Relaxed structures from a DFT study of CH3CH2CH2 adsorbed on Cu(111)

They can include metastable forms and reference structures, such as a clean host or a free molecule. Learned potentials proposed many of the starting structures, and made any amorphous part.

A slab (C3Cu64H7), relaxed in rev-vdW-DF2 with the first 32 atoms held:
74
Lattice="10.2041 0 0 -5.102 8.837 0 0 0 25" pbc="T T F"
Cu 1.276 0.736 6
Cu 3.826 0.736 6
Cu 6.378 0.736 6
Cu 8.929 0.736 6
Cu 0 2.946 6
Cu 2.551 2.946 6
Cu 5.102 2.946 6
Cu 7.653 2.946 6
Cu -1.276 5.155 6
Cu 1.275 5.155 6
Cu 3.826 5.155 6
Cu 6.378 5.155 6
Cu -2.551 7.364 6
Cu 0 7.364 6
Cu 2.551 7.364 6
Cu 5.102 7.364 6
Cu 0 0 8.083
Cu 2.551 0 8.083
Cu 5.102 0 8.083
Cu 7.653 0 8.083
Cu -1.276 2.209 8.083
Cu 1.275 2.209 8.083
Cu 3.826 2.209 8.083
Cu 6.378 2.209 8.083
Cu -2.551 4.418 8.083
Cu 0 4.418 8.083
Cu 2.551 4.418 8.083
Cu 5.102 4.418 8.083
Cu -3.827 6.628 8.083
Cu -1.276 6.628 8.083
Cu 1.276 6.628 8.083
Cu 3.826 6.628 8.083
Cu 2.518 1.496 10.142
Cu -1.302 3.7 10.146
Cu 1.247 3.698 10.139
Cu 3.791 3.698 10.142
Cu 6.344 3.701 10.144
Cu -0.029 5.905 10.145
Cu 5.071 5.905 10.143
Cu -3.853 8.124 10.142
Cu -1.306 8.123 10.142
Cu 3.798 8.119 10.146
Cu -0.062 1.477 10.186
Cu 5.088 1.484 10.168
Cu 7.625 1.49 10.151
Cu -2.58 5.911 10.153
Cu 2.52 5.933 10.175
Cu 1.253 8.121 10.159
Cu 1.239 0.757 12.197
Cu 3.785 0.761 12.206
Cu 6.335 0.78 12.248
Cu -0.038 2.971 12.199
Cu 2.509 2.968 12.21
Cu 5.06 2.979 12.208
Cu 7.617 3.002 12.18
Cu -1.308 5.18 12.218
Cu 1.237 5.175 12.203
Cu 3.796 5.17 12.204
Cu 6.343 5.177 12.216
Cu -2.582 7.39 12.215
Cu -0.055 7.377 12.179
Cu 5.101 7.369 12.177
Cu 8.844 0.732 12.292
Cu 2.534 7.386 12.259
C 7.767 0.032 14.034
H 6.798 0.516 14.292
H 2.491 7.793 14.274
H 9.03 1.626 14.835
H 9.787 0.033 14.853
C 8.83 0.556 15.02
C 8.383 0.366 16.473
H 7.447 0.91 16.67
H 3.105 8.138 16.693
H 9.147 0.737 17.171

A slab (C3Cu64H7), relaxed in rev-vdW-DF2 with the first 32 atoms held:
74
Lattice="10.2041 0 0 -5.102 8.837 0 0 0 25" pbc="T T F"
Cu 1.276 0.736 6
Cu 3.826 0.736 6
Cu 6.378 0.736 6
Cu 8.929 0.736 6
Cu 0 2.946 6
Cu 2.551 2.946 6
Cu 5.102 2.946 6
Cu 7.653 2.946 6
Cu -1.276 5.155 6
Cu 1.275 5.155 6
Cu 3.826 5.155 6
Cu 6.378 5.155 6
Cu -2.551 7.364 6
Cu 0 7.364 6
Cu 2.551 7.364 6
Cu 5.102 7.364 6
Cu 0 0 8.083
Cu 2.551 0 8.083
Cu 5.102 0 8.083
Cu 7.653 0 8.083
Cu -1.276 2.209 8.083
Cu 1.275 2.209 8.083
Cu 3.826 2.209 8.083
Cu 6.378 2.209 8.083
Cu -2.551 4.418 8.083
Cu 0 4.418 8.083
Cu 2.551 4.418 8.083
Cu 5.102 4.418 8.083
Cu -3.827 6.628 8.083
Cu -1.276 6.628 8.083
Cu 1.276 6.628 8.083
Cu 3.826 6.628 8.083
Cu -0.034 1.488 10.149
Cu 2.521 1.487 10.143
Cu 7.621 1.487 10.145
Cu -1.308 3.702 10.142
Cu 1.241 3.703 10.139
Cu -2.586 5.909 10.145
Cu -0.026 5.914 10.144
Cu -3.857 8.117 10.145
Cu -1.301 8.118 10.14
Cu 1.244 8.118 10.144
Cu 3.793 8.114 10.146
Cu 5.066 1.516 10.179
Cu 3.795 3.702 10.155
Cu 6.337 3.697 10.156
Cu 2.549 5.889 10.184
Cu 5.06 5.903 10.162
Cu 3.78 0.748 12.199
Cu 1.231 0.755 12.212
Cu 6.338 0.761 12.208
Cu 8.885 0.759 12.21
Cu 2.469 2.947 12.163
Cu -0.048 2.967 12.21
Cu 7.625 2.962 12.195
Cu -1.306 5.178 12.205
Cu 1.227 5.176 12.201
Cu 6.375 5.195 12.187
Cu -2.584 7.394 12.203
Cu -0.035 7.388 12.211
Cu 2.513 7.381 12.2
Cu 5.062 7.404 12.186
Cu 5.05 2.989 12.275
Cu 3.823 5.139 12.363
C 4.372 4.233 14.172
H 4.683 3.164 14.256
H 4.689 7.086 14.48
H 3.344 4.233 14.577
H 6.309 5.15 14.611
C 5.299 5.071 15.062
C 4.775 6.462 15.392
H 3.771 6.413 15.843
H 5.448 4.518 16.011
H 5.444 6.989 16.088

A slab (C3Cu64H7), relaxed in rev-vdW-DF2 with the first 32 atoms held:
74
Lattice="10.2041 0 0 -5.102 8.837 0 0 0 25" pbc="T T F"
Cu 1.276 0.736 6
Cu 3.826 0.736 6
Cu 6.378 0.736 6
Cu 8.929 0.736 6
Cu 0 2.946 6
Cu 2.551 2.946 6
Cu 5.102 2.946 6
Cu 7.653 2.946 6
Cu -1.276 5.155 6
Cu 1.275 5.155 6
Cu 3.826 5.155 6
Cu 6.378 5.155 6
Cu -2.551 7.364 6
Cu 0 7.364 6
Cu 2.551 7.364 6
Cu 5.102 7.364 6
Cu 0 0 8.083
Cu 2.551 0 8.083
Cu 5.102 0 8.083
Cu 7.653 0 8.083
Cu -1.276 2.209 8.083
Cu 1.275 2.209 8.083
Cu 3.826 2.209 8.083
Cu 6.378 2.209 8.083
Cu -2.551 4.418 8.083
Cu 0 4.418 8.083
Cu 2.551 4.418 8.083
Cu 5.102 4.418 8.083
Cu -3.827 6.628 8.083
Cu -1.276 6.628 8.083
Cu 1.276 6.628 8.083
Cu 3.826 6.628 8.083
Cu -0.027 1.491 10.141
Cu 2.522 1.49 10.138
Cu 5.069 1.493 10.144
Cu 7.624 1.496 10.149
Cu -1.305 3.703 10.148
Cu 6.348 3.704 10.149
Cu -2.582 5.909 10.145
Cu -3.854 8.114 10.138
Cu -1.307 8.113 10.143
Cu 1.245 8.12 10.147
Cu 3.8 8.118 10.146
Cu 1.248 3.711 10.158
Cu 3.795 3.715 10.156
Cu -0.007 5.9 10.179
Cu 2.521 5.909 10.154
Cu 5.044 5.897 10.184
Cu 1.238 0.754 12.206
Cu 3.792 0.753 12.206
Cu 6.337 0.77 12.207
Cu 8.897 0.772 12.204
Cu 2.516 2.919 12.173
Cu -0.042 2.962 12.195
Cu 5.073 2.965 12.195
Cu 7.617 2.975 12.215
Cu -1.309 5.179 12.208
Cu 6.335 5.178 12.208
Cu -2.587 7.383 12.211
Cu -0.047 7.4 12.202
Cu 2.513 7.427 12.179
Cu 5.083 7.402 12.19
Cu 1.265 5.178 12.291
Cu 3.737 5.185 12.334
C 2.67 5.238 14.141
H 1.585 5.03 14.306
H 3.17 4.338 14.54
H 2.57 7.381 14.541
H 4.138 6.656 14.887
C 3.052 6.475 14.961
C 2.646 6.333 16.431
H 1.557 6.202 16.525
H 3.132 5.457 16.887
H 2.935 7.223 17.01

A slab (C3Cu64H7), relaxed in rev-vdW-DF2 with the first 32 atoms held:
74
Lattice="10.2041 0 0 -5.102 8.837 0 0 0 25" pbc="T T F"
Cu 1.276 0.736 6
Cu 3.826 0.736 6
Cu 6.378 0.736 6
Cu 8.929 0.736 6
Cu 0 2.946 6
Cu 2.551 2.946 6
Cu 5.102 2.946 6
Cu 7.653 2.946 6
Cu -1.276 5.155 6
Cu 1.275 5.155 6
Cu 3.826 5.155 6
Cu 6.378 5.155 6
Cu -2.551 7.364 6
Cu 0 7.364 6
Cu 2.551 7.364 6
Cu 5.102 7.364 6
Cu 0 0 8.083
Cu 2.551 0 8.083
Cu 5.102 0 8.083
Cu 7.653 0 8.083
Cu -1.276 2.209 8.083
Cu 1.275 2.209 8.083
Cu 3.826 2.209 8.083
Cu 6.378 2.209 8.083
Cu -2.551 4.418 8.083
Cu 0 4.418 8.083
Cu 2.551 4.418 8.083
Cu 5.102 4.418 8.083
Cu -3.827 6.628 8.083
Cu -1.276 6.628 8.083
Cu 1.276 6.628 8.083
Cu 3.826 6.628 8.083
Cu -0.032 1.49 10.146
Cu 2.521 1.492 10.146
Cu 5.073 1.494 10.147
Cu 7.619 1.496 10.149
Cu -1.311 3.701 10.147
Cu 1.244 3.7 10.147
Cu -0.037 5.909 10.15
Cu 2.522 5.911 10.147
Cu -3.858 8.114 10.146
Cu -1.309 8.113 10.147
Cu 1.244 8.118 10.145
Cu 3.796 8.114 10.149
Cu 3.801 3.701 10.15
Cu 6.344 3.723 10.177
Cu -2.598 5.9 10.165
Cu 5.091 5.898 10.172
Cu 1.238 0.762 12.206
Cu 3.787 0.753 12.206
Cu 6.342 0.751 12.204
Cu 8.891 0.757 12.211
Cu -0.034 2.964 12.209
Cu 2.508 2.965 12.205
Cu 5.058 2.954 12.2
Cu 7.623 2.958 12.2
Cu -1.3 5.172 12.196
Cu 1.238 5.176 12.21
Cu 3.777 5.177 12.193
Cu -2.582 7.399 12.191
Cu -0.035 7.386 12.207
Cu 2.511 7.385 12.209
Cu 5.059 7.397 12.197
Cu 6.35 5.18 12.416
H 5.061 2.946 14.378
C 6.521 5.457 14.418
H -3.576 6.545 14.558
H -2.727 4.996 14.715
H 4.405 5.323 14.917
C 5.372 4.918 15.266
C 5.298 3.403 15.364
H 6.257 2.971 15.692
H 4.511 3.075 16.059
H 5.511 5.318 16.291

A slab (C3Cu64H7), relaxed in rev-vdW-DF2 with the first 32 atoms held:
74
Lattice="10.2041 0 0 -5.102 8.837 0 0 0 25" pbc="T T F"
Cu 1.276 0.736 6
Cu 3.826 0.736 6
Cu 6.378 0.736 6
Cu 8.929 0.736 6
Cu 0 2.946 6
Cu 2.551 2.946 6
Cu 5.102 2.946 6
Cu 7.653 2.946 6
Cu -1.276 5.155 6
Cu 1.275 5.155 6
Cu 3.826 5.155 6
Cu 6.378 5.155 6
Cu -2.551 7.364 6
Cu 0 7.364 6
Cu 2.551 7.364 6
Cu 5.102 7.364 6
Cu 0 0 8.083
Cu 2.551 0 8.083
Cu 5.102 0 8.083
Cu 7.653 0 8.083
Cu -1.276 2.209 8.083
Cu 1.275 2.209 8.083
Cu 3.826 2.209 8.083
Cu 6.378 2.209 8.083
Cu -2.551 4.418 8.083
Cu 0 4.418 8.083
Cu 2.551 4.418 8.083
Cu 5.102 4.418 8.083
Cu -3.827 6.628 8.083
Cu -1.276 6.628 8.083
Cu 1.276 6.628 8.083
Cu 3.826 6.628 8.083
Cu 2.523 1.488 10.141
Cu 7.62 1.491 10.142
Cu -1.303 3.706 10.145
Cu 1.246 3.705 10.144
Cu -0.034 5.913 10.144
Cu -3.856 8.118 10.146
Cu -1.304 8.115 10.137
Cu 1.242 8.114 10.142
Cu 3.795 8.12 10.147
Cu -0.03 1.496 10.151
Cu 5.072 1.501 10.154
Cu 3.801 3.708 10.158
Cu 6.348 3.708 10.15
Cu -2.615 5.896 10.19
Cu 2.542 5.901 10.176
Cu 5.073 5.908 10.156
Cu 1.243 0.771 12.207
Cu 3.788 0.756 12.204
Cu 6.345 0.752 12.204
Cu 8.89 0.768 12.209
Cu 5.076 2.937 12.2
Cu -0.034 2.976 12.215
Cu 2.502 2.961 12.184
Cu 7.64 2.96 12.184
Cu -1.321 5.178 12.205
Cu 1.236 5.18 12.206
Cu -2.58 7.396 12.191
Cu -0.04 7.385 12.211
Cu 2.506 7.399 12.206
Cu 5.065 7.427 12.181
Cu 3.8 5.194 12.279
Cu 6.28 5.167 12.333
C 5.189 4.698 14.105
H 5.324 3.615 14.296
H 4.108 4.877 14.312
H 5.589 7.521 14.423
H -3.134 5.513 14.892
C 5.996 5.501 15.146
C 5.493 6.922 15.352
H 4.43 6.934 15.639
H 5.922 4.958 16.108
H -4.135 7.446 16.129
